Relaxed structures from a DFT study of these cases:
- H2 adsorbed on a full inhibitor layer of methoxytrimethylsilane (bound by SiMe3(OMe) → SiC4H11O* + ½ H2; 2.6 per nm²) on bare Mo(110)
- the reaction C4H11OSi* + H2 → SiMe3(OMe) + H* at a full inhibitor layer of methoxytrimethylsilane (bound by SiMe3(OMe) → SiC4H11O* + ½ H2; 2.6 per nm²) on bare Mo(110)

They can include metastable forms and reference structures, such as a clean host or a free molecule. Learned potentials proposed many of the starting structures, and made any amorphous part.

A slab (C12H34Mo88O3Si3), relaxed in r2SCAN+rVV10 with the first 44 atoms held:
140
Lattice="12.9631 0 0 -6.1003 11.8623 0 0 0 27.5" pbc="T T F"
Mo 6.482 0 6
Mo 9.15 0.539 6
Mo 11.819 1.078 6
Mo 1.525 1.618 6
Mo 4.194 2.157 6
Mo 6.863 2.696 6
Mo 9.532 3.235 6
Mo -0.762 3.774 6
Mo 1.906 4.314 6
Mo 4.575 4.853 6
Mo 7.244 5.392 6
Mo -3.05 5.931 6
Mo -0.381 6.47 6
Mo 2.288 7.01 6
Mo 4.957 7.549 6
Mo 7.625 8.088 6
Mo -2.669 8.627 6
Mo 0 9.166 6
Mo 2.669 9.706 6
Mo 5.338 10.245 6
Mo -4.957 10.784 6
Mo -2.288 11.323 6
Mo 0 0 8.223
Mo 2.669 0.539 8.223
Mo 5.338 1.078 8.223
Mo 8.007 1.618 8.223
Mo 10.676 2.157 8.223
Mo 0.381 2.696 8.223
Mo 3.05 3.235 8.223
Mo 5.719 3.774 8.223
Mo 8.388 4.314 8.223
Mo -1.906 4.853 8.223
Mo 0.763 5.392 8.223
Mo 3.431 5.931 8.223
Mo 6.1 6.47 8.223
Mo 8.769 7.01 8.223
Mo -1.525 7.549 8.223
Mo 1.144 8.088 8.223
Mo 3.813 8.627 8.223
Mo 6.482 9.166 8.223
Mo -3.813 9.706 8.223
Mo -1.144 10.245 8.223
Mo 1.525 10.784 8.223
Mo 4.194 11.323 8.223
Mo 7.233 5.387 10.442
Mo 2.668 9.702 10.444
Mo 0.382 11.858 10.44
Mo 9.16 0.538 10.452
Mo 11.824 1.079 10.459
Mo 1.525 1.615 10.48
Mo 4.188 2.159 10.453
Mo 6.868 2.702 10.457
Mo 9.534 3.233 10.464
Mo -0.766 3.77 10.464
Mo 1.899 4.325 10.457
Mo 4.576 4.859 10.45
Mo -3.047 5.93 10.472
Mo -0.386 6.459 10.459
Mo 2.282 7.018 10.46
Mo 4.956 7.545 10.458
Mo 7.624 8.093 10.466
Mo -2.659 8.627 10.474
Mo -0.01 9.157 10.466
Mo 5.34 10.242 10.463
Mo -4.95 10.791 10.472
Mo -2.287 11.321 10.469
Mo 5.33 1.09 12.591
Mo 7.956 1.564 12.569
Mo 10.633 2.122 12.644
Mo 0.428 2.704 12.611
Mo 3.096 3.302 12.59
Mo 5.739 3.78 12.602
Mo 8.387 4.29 12.644
Mo -1.933 4.863 12.628
Mo 0.769 5.377 12.596
Mo 3.438 5.939 12.596
Mo 6.107 6.462 12.604
Mo 8.724 6.993 12.562
Mo 1.157 8.093 12.571
Mo 3.825 8.628 12.599
Mo 6.487 9.166 12.613
Mo -1.172 10.287 12.613
Mo 1.504 10.771 12.585
Mo 4.179 11.311 12.578
Mo -0.004 0.032 12.661
Mo 2.719 0.629 12.664
Mo -1.551 7.506 12.692
Mo -3.787 9.676 12.656
H 7.559 10.288 13.735
C 0.698 1.168 14.47
C 9.971 3.972 14.45
C -2.196 9.507 14.465
H 0.528 2.262 14.698
O 2.108 0.882 14.812
O 10.301 2.567 14.774
H 8.912 4.146 14.777
O -1.737 8.151 14.824
H -3.199 9.644 14.917
H -1.544 10.249 14.964
H 10.58 4.618 15.098
H 0.063 0.653 15.204
H 3.379 11.449 15.462
H 5.033 1.39 15.575
H 1.399 8.506 15.583
H -0.163 5.717 15.653
H 7.488 1.839 15.817
H 3.018 3.759 15.75
H 5.099 11.638 15.793
H 0.557 9.986 16.036
C 10.202 0.047 16.146
Si 2.684 1.375 16.327
Si 9.912 1.873 16.27
Si -0.92 7.98 16.301
C 0.679 8.93 16.292
C 4.487 0.955 16.419
H 1.411 3.532 16.44
H -1.421 11.743 16.43
C 2.453 3.212 16.513
C -0.614 6.168 16.543
C 8.119 2.205 16.633
H 7.891 3.263 16.781
H -1.543 5.639 16.764
H 3.96 11.449 17.13
H -0.898 2.68 17.19
H 4.908 1.379 17.336
H 1.131 8.878 17.288
H 0.069 6.012 17.383
H -4.375 11.217 17.385
H 7.826 1.671 17.542
C 11.027 2.668 17.534
H 2.829 3.528 17.491
H -3.07 8.197 17.505
C 1.7 0.427 17.596
H 0.653 0.736 17.629
C -2.076 8.64 17.608
H -2.185 9.725 17.561
H 10.736 3.698 17.747
H 10.994 2.117 18.478
H 2.117 0.58 18.595
H -1.702 8.391 18.605
